Relaxed point defects in Fe4AlSi3 (Im-3m)

Each is one defect in a periodic cell, named by the atoms that it adds and removes. Nearby atoms may have rearranged, and its site needn't be the most stable one. Unless it was free, the lattice is the bulk crystal's, which may come from another functional.

One Fe vacancy (Al8Fe31Si24), relaxed in r2SCAN:
63
Lattice="5.5012 5.5012 -5.5012 5.5012 5.5012 5.5012 5.5012 -5.5012 5.5012" pbc="T T T"
Al 4.166 4.166 -4.166
Fe 2.751 2.751 -2.751
Fe 5.501 2.706 -2.706
Fe 5.501 5.501 -2.607
Si 4.117 1.383 -1.383
Si 6.885 1.383 -1.383
Si 4.118 4.118 -1.384
Si 6.884 4.118 -1.384
Si 6.884 6.884 -1.384
Al 1.335 1.335 -1.335
Fe 2.894 0 0
Fe 5.501 0 0
Fe 8.108 0 0
Fe 2.796 2.796 0
Fe 5.501 2.751 0
Fe 8.207 2.796 0
Fe 5.501 5.501 0
Fe 8.252 5.501 0
Fe 8.207 8.207 0
Al 1.335 -1.335 1.335
Al 1.335 1.335 1.335
Al 9.667 1.335 1.335
Si 4.117 -1.383 1.383
Si 6.885 -1.383 1.383
Si 4.117 1.383 1.383
Si 6.885 1.383 1.383
Si 4.118 4.118 1.384
Si 6.884 4.118 1.384
Si 9.619 4.117 1.383
Si 6.884 6.884 1.384
Si 9.619 6.885 1.383
Fe 5.501 5.501 2.607
Fe 5.501 -2.706 2.706
Fe 5.501 2.706 2.706
Fe 8.297 5.501 2.706
Fe 2.751 -2.751 2.751
Fe 2.796 0 2.796
Fe 5.501 0 2.751
Fe 8.207 0 2.796
Fe 2.751 2.751 2.751
Fe 8.252 2.751 2.751
Fe 11.002 2.796 2.796
Fe 11.002 5.501 2.751
Si 4.118 -1.384 4.118
Si 6.884 -1.384 4.118
Si 4.118 1.384 4.118
Si 6.884 1.384 4.118
Si 9.619 1.383 4.117
Si 9.619 4.118 4.118
Si 12.386 4.118 4.118
Al 4.166 -4.166 4.166
Al 4.166 4.166 4.166
Al 6.836 4.166 4.166
Fe 5.501 -2.607 5.501
Fe 5.501 0 5.501
Fe 8.252 0 5.501
Fe 5.501 2.607 5.501
Fe 8.297 2.706 5.501
Fe 11.002 2.751 5.501
Si 6.884 -1.384 6.884
Si 6.884 1.384 6.884
Si 9.619 1.383 6.885
Fe 8.207 0 8.207
